Relaxed surfaces of Rh3PbO6 (Cmcm)

Miller indices refer to the conventional cell with roughly a = 9.2 Å, b = 5.3 Å, c = 11.5 Å. A slab's termination, or an adsorbate's site, needn't be the most stable one. Unless it was free, the lattice is the bulk crystal's, which may come from another functional.

A (001) slab with NH3 added as an adsorbate (H3NO24Pb4Rh12), relaxed in RPBE with the first 27 atoms held:
44
Lattice="5.4169 0 0 0.0127 9.3897 0 0 0 26.1287" pbc="T T F"
Pb 1.821 3.14 6.282
O 0.944 1.625 7.816
O 3.544 3.13 7.817
O 0.943 4.64 7.815
O 3.615 6.26 7.946
O 0.916 7.822 7.915
O 3.618 9.388 7.946
Rh 0.015 6.276 8.846
Rh 5.428 9.367 8.838
Rh 2.724 1.54 8.914
Rh 5.406 3.136 8.899
Rh 2.723 4.721 8.917
Rh 2.711 7.829 8.859
O 4.55 7.811 9.847
O 1.788 0.016 9.891
O 4.546 1.553 9.884
O 1.764 3.113 9.891
O 4.519 4.723 9.883
O 1.833 6.269 9.886
Pb 0.889 1.539 11.78
Pb 3.603 6.234 11.849
O 1.804 0.028 13.746
O 4.535 1.574 13.742
O 4.503 4.711 13.738
O 1.844 6.248 13.744
O 4.479 7.808 13.738
O 1.835 3.116 13.782
Rh 0.008 0.021 14.706
Rh 0.011 6.239 14.725
Rh 2.709 7.822 14.736
Rh 2.723 1.581 14.774
Rh 5.416 3.139 14.76
Rh 2.715 4.682 14.788
O 0.908 1.569 15.701
O 3.623 3.13 15.718
O 0.9 4.697 15.679
O 3.64 6.299 15.772
O 0.842 7.827 15.81
O 3.658 9.318 15.819
Pb 4.608 7.947 17.429
H 0.42 1.375 17.485
N 5.295 1.052 18.312
H 4.47 1.656 18.334
H 0.427 1.252 19.149
